Relaxed structures from a DFT study of H at the coincidence interface of Ir(111) with TiN(001)

They can include metastable forms and reference structures, such as a clean host or a free molecule. Learned potentials proposed many of the starting structures, and made any amorphous part.

A slab (HIr96N44Ti44), relaxed in r2SCAN with the first 38 atoms held:
185
Lattice="-2.7187 9.4178 0 -10.8748 0 0 0 0 32.82" pbc="T T F"
N -5.937 3.401 12.62
N -4.242 0.839 12.66
N -7.629 5.966 12.664
N -11.836 6.86 12.755
N -9.361 8.602 12.848
N -13.565 9.404 12.761
Ti -6.284 1.342 12.916
N -8.371 1.734 12.872
Ti -3.92 2.897 12.92
Ti -7.946 3.894 12.921
N -10.057 4.355 12.94
N -3.48 5.051 12.913
Ti -5.589 5.459 12.915
N -5.197 7.61 12.901
Ti -2.211 0.412 13.002
Ti -10.405 1.964 12.961
N -1.811 2.458 12.957
Ti -12.258 4.905 12.988
Ti -9.641 6.406 12.987
Ti -3.129 7.415 12.988
Ti -7.311 8.134 12.992
Ti -11.398 8.884 12.959
Ir -7.953 2.192 15.015
Ir -2.466 2.212 15.036
Ir -3.888 4.589 14.987
Ir -5.247 6.966 15.037
Ir -9.377 4.56 15.053
Ir -9.305 9.245 15.056
Ir -5.199 2.216 15.267
Ir -6.604 4.586 15.267
Ir -10.712 6.916 15.329
Ir -7.972 6.931 15.275
Ir -6.56 9.273 15.293
Ir -3.856 9.263 15.343
Ir -10.679 2.202 15.418
Ir -12.03 4.558 15.425
Ir -2.5 6.92 15.391
Ir -12.048 9.262 15.391
H -4.171 0.846 4.689
Ti -4.181 0.848 6.448
N -6.315 1.276 6.525
N -3.809 3.002 6.541
N -8.036 3.838 6.518
N -5.547 5.547 6.514
N -9.759 6.403 6.529
N -3.077 7.26 6.541
N -7.281 8.094 6.529
N -11.487 8.977 6.533
N -2.068 0.41 6.555
N -10.504 2.13 6.553
Ti -5.92 3.406 6.636
N -12.225 4.69 6.557
Ti -8.406 1.705 6.688
Ti -1.713 2.558 6.701
Ti -10.133 4.265 6.706
Ti -3.444 5.117 6.701
Ti -7.656 5.969 6.653
Ti -11.863 6.829 6.687
Ti -5.177 7.687 6.676
Ti -9.388 8.547 6.662
Ti -13.584 9.407 6.689
N -4.191 0.838 8.616
Ti -6.255 1.257 8.63
Ti -3.823 2.926 8.647
N -5.922 3.408 8.588
Ti -8.034 3.826 8.649
Ti -5.545 5.553 8.645
N -7.65 5.981 8.607
N -11.855 6.837 8.648
Ti -7.273 8.167 8.632
N -9.379 8.544 8.638
N -2.715 9.408 8.648
Ti -2.131 0.415 8.661
N -8.394 1.691 8.656
Ti -10.511 2.127 8.704
N -1.722 2.552 8.698
N -10.131 4.265 8.691
Ti -12.228 4.695 8.706
N -3.449 5.117 8.678
Ti -9.751 6.407 8.661
Ti -3.079 7.279 8.681
N -5.182 7.693 8.657
Ti -11.475 8.974 8.672
Ti -4.19 0.821 10.726
Ti -8.392 1.716 10.73
Ti -5.921 3.41 10.675
Ti -7.654 5.987 10.709
Ti -11.846 6.846 10.744
Ti -5.193 7.666 10.748
Ti -9.37 8.561 10.717
Ti -2.719 9.393 10.75
N -2.1 0.4 10.813
N -6.306 1.266 10.756
N -10.5 2.133 10.846
Ti -1.728 2.545 10.837
N -3.814 2.977 10.777
N -8.035 3.839 10.771
Ti -10.122 4.281 10.808
Ti -3.452 5.114 10.772
N -5.542 5.548 10.769
N -9.745 6.418 10.799
N -3.092 7.26 10.819
N -7.282 8.115 10.78
N -11.47 8.981 10.798
N -12.223 4.689 10.857
Ir -6.645 1.391 17.389
Ir -8.015 3.748 17.401
Ir -5.255 3.78 17.438
Ir -3.897 1.443 17.46
Ir -1.195 1.411 17.539
Ir -2.564 3.76 17.489
Ir -9.366 6.104 17.484
Ir -6.614 6.12 17.452
Ir -3.926 6.13 17.463
Ir -10.705 8.485 17.534
Ir -7.993 8.465 17.47
Ir -5.26 8.494 17.497
Ir -9.338 1.423 17.555
Ir -10.691 3.767 17.575
Ir -12.055 6.107 17.589
Ir -2.541 8.459 17.58
Ir -10.701 0.629 19.729
Ir -7.97 0.632 19.715
Ir -5.268 0.632 19.658
Ir -2.563 0.631 19.71
Ir -9.325 2.985 19.737
Ir -6.625 2.979 19.653
Ir -3.922 2.985 19.695
Ir -1.199 2.981 19.717
Ir -10.686 5.336 19.75
Ir -7.978 5.331 19.666
Ir -5.274 5.333 19.681
Ir -2.568 5.332 19.715
Ir -12.051 7.69 19.743
Ir -9.333 7.692 19.702
Ir -6.627 7.693 19.676
Ir -3.926 7.686 19.716
Ir -10.704 2.204 21.94
Ir -7.976 2.201 21.933
Ir -5.271 2.201 21.923
Ir -2.553 2.198 21.925
Ir -6.623 4.548 21.927
Ir -12.066 4.556 21.942
Ir -9.335 4.554 21.94
Ir -3.915 4.553 21.927
Ir -10.697 6.909 21.948
Ir -7.982 6.9 21.931
Ir -5.274 6.906 21.921
Ir -2.547 6.903 21.937
Ir -12.06 9.267 21.941
Ir -9.336 9.261 21.927
Ir -6.632 9.264 21.922
Ir -3.908 9.259 21.931
Ir -9.343 1.414 24.144
Ir -6.624 1.41 24.139
Ir -3.913 1.411 24.134
Ir -1.193 1.413 24.134
Ir -10.704 3.767 24.143
Ir -7.981 3.765 24.147
Ir -5.27 3.763 24.143
Ir -2.555 3.766 24.14
Ir -12.066 6.122 24.147
Ir -9.341 6.12 24.15
Ir -6.627 6.117 24.136
Ir -3.914 6.12 24.139
Ir -10.7 8.478 24.145
Ir -7.986 8.474 24.136
Ir -5.274 8.474 24.134
Ir -2.551 8.477 24.135
Ir -10.709 0.628 26.307
Ir -7.986 0.627 26.315
Ir -5.269 0.62 26.312
Ir -2.551 0.627 26.306
Ir -9.346 2.981 26.315
Ir -6.628 2.976 26.318
Ir -3.912 2.977 26.31
Ir -1.193 2.981 26.309
Ir -10.707 5.336 26.313
Ir -7.986 5.334 26.317
Ir -5.27 5.331 26.311
Ir -2.551 5.338 26.311
Ir -12.068 7.691 26.309
Ir -9.344 7.691 26.316
Ir -6.629 7.684 26.309
Ir -3.912 7.693 26.306
